Relaxed surfaces of MgPd5Hg2 (Cmmm)

Miller indices refer to the conventional cell with roughly a = 8.4 Å, b = 7.3 Å, c = 4.2 Å. A slab's termination, or an adsorbate's site, needn't be the most stable one. Unless it was free, the lattice is the bulk crystal's, which may come from another functional.

A (221) slab with CH added as an adsorbate (CHHg16Mg8Pd40), relaxed in r2SCAN with the first 32 atoms held:
66
Lattice="-11.1861 0 0 4.969 -10.0609 0 0 0 21.4302" pbc="T T F"
Hg -4.576 -3.957 5.803
Hg 1.017 -3.957 5.803
Hg -2.334 -9.111 5.894
Hg 3.259 -9.111 5.894
Pd -5.111 -8.997 6.034
Pd 0.482 -8.997 6.034
Mg -6.257 -6.573 6.002
Mg -0.664 -6.573 6.002
Pd -3.501 -6.55 6.069
Pd 2.092 -6.55 6.069
Pd -8.707 -1.539 6.056
Pd -5.941 -1.541 6.088
Pd -3.114 -1.539 6.056
Pd -0.348 -1.541 6.088
Pd -7.363 -4.046 6.153
Pd -1.77 -4.046 6.153
Pd -5.095 -5.489 8.209
Pd 0.498 -5.489 8.209
Pd -6.565 -8.097 8.301
Pd -3.739 -8.103 8.316
Pd -0.972 -8.097 8.301
Pd 1.854 -8.103 8.316
Pd -9.056 -3.073 8.297
Pd -3.463 -3.073 8.297
Mg -6.234 -3.04 8.324
Mg -0.641 -3.04 8.324
Hg -10.176 -0.514 8.285
Hg -4.583 -0.514 8.285
Hg -7.885 -5.627 8.405
Hg -2.292 -5.627 8.405
Pd -7.392 -0.56 8.359
Pd -1.799 -0.56 8.359
Hg -5.184 -7.067 10.522
Hg 0.405 -7.081 10.524
Mg 4.362 -9.653 10.596
Pd -4 -9.622 10.631
Mg -1.247 -9.644 10.586
Pd -6.505 -4.599 10.631
Pd -3.729 -4.592 10.611
Pd -0.906 -4.602 10.633
Pd 1.857 -4.597 10.608
Hg -7.856 -2.12 10.638
Pd -5.048 -2.064 10.587
Hg -2.257 -2.13 10.628
Pd 0.547 -2.078 10.574
Pd 1.594 -9.64 10.651
Pd -2.374 -7.197 10.729
Pd 3.207 -7.205 10.72
Pd -5.69 -8.648 12.775
Pd -0.909 -1.091 12.83
Pd -0.076 -8.66 12.862
Mg -6.822 -6.126 12.935
Pd -3.972 -6.149 12.863
Pd 1.587 -6.149 12.855
Pd -7.971 -3.694 12.887
Pd -2.381 -3.674 12.889
Pd -9.312 -1.106 12.872
Mg -1.231 -6.092 12.957
Hg -5.161 -3.648 13.029
Hg 0.437 -3.58 13.048
Pd -6.507 -1.122 12.961
Pd -3.698 -1.122 13.013
Hg -2.93 -8.715 13.116
Hg 2.759 -8.693 13.135
C -5.113 -0.215 13.988
H -5.108 -0.18 15.085

A (221) slab with CH added as an adsorbate (CHHg16Mg8Pd40), relaxed in r2SCAN with the first 32 atoms held:
66
Lattice="-11.1861 0 0 4.969 -10.0609 0 0 0 21.4302" pbc="T T F"
Hg -4.576 -3.957 5.803
Hg 1.017 -3.957 5.803
Hg -2.334 -9.111 5.894
Hg 3.259 -9.111 5.894
Pd -5.111 -8.997 6.034
Pd 0.482 -8.997 6.034
Mg -6.257 -6.573 6.002
Mg -0.664 -6.573 6.002
Pd -3.501 -6.55 6.069
Pd 2.092 -6.55 6.069
Pd -8.707 -1.539 6.056
Pd -5.941 -1.541 6.088
Pd -3.114 -1.539 6.056
Pd -0.348 -1.541 6.088
Pd -7.363 -4.046 6.153
Pd -1.77 -4.046 6.153
Pd -5.095 -5.489 8.209
Pd 0.498 -5.489 8.209
Pd -6.565 -8.097 8.301
Pd -3.739 -8.103 8.316
Pd -0.972 -8.097 8.301
Pd 1.854 -8.103 8.316
Pd -9.056 -3.073 8.297
Pd -3.463 -3.073 8.297
Mg -6.234 -3.04 8.324
Mg -0.641 -3.04 8.324
Hg -10.176 -0.514 8.285
Hg -4.583 -0.514 8.285
Hg -7.885 -5.627 8.405
Hg -2.292 -5.627 8.405
Pd -7.392 -0.56 8.359
Pd -1.799 -0.56 8.359
Hg -5.179 -7.076 10.529
Hg 0.409 -7.079 10.522
Mg -1.243 -9.655 10.597
Pd -4.008 -9.63 10.638
Mg 4.355 -9.646 10.581
Pd -6.499 -4.608 10.623
Pd -3.722 -4.594 10.615
Pd 1.855 -4.596 10.605
Hg -7.852 -2.127 10.643
Pd -5.028 -2.081 10.582
Hg -2.242 -2.123 10.614
Pd 0.545 -2.062 10.592
Pd 1.582 -9.637 10.657
Pd -2.381 -7.2 10.724
Pd 3.216 -7.211 10.718
Pd -0.913 -4.607 10.662
Pd -5.7 -8.691 12.769
Pd -0.102 -8.66 12.778
Pd -6.492 -1.093 12.835
Pd 1.615 -6.158 12.856
Mg -6.806 -6.137 12.934
Pd -3.944 -6.14 12.857
Mg -1.206 -6.145 12.938
Pd -7.957 -3.709 12.893
Pd -9.328 -1.107 12.884
Hg -5.193 -3.629 13.017
Pd -2.393 -3.617 12.963
Hg 0.49 -3.625 13.035
Pd -3.766 -1.091 13.018
Pd -0.891 -1.137 13.026
Hg -2.889 -8.742 13.142
Hg 2.718 -8.696 13.123
C -2.359 -1.958 14.045
H -2.344 -1.926 15.145
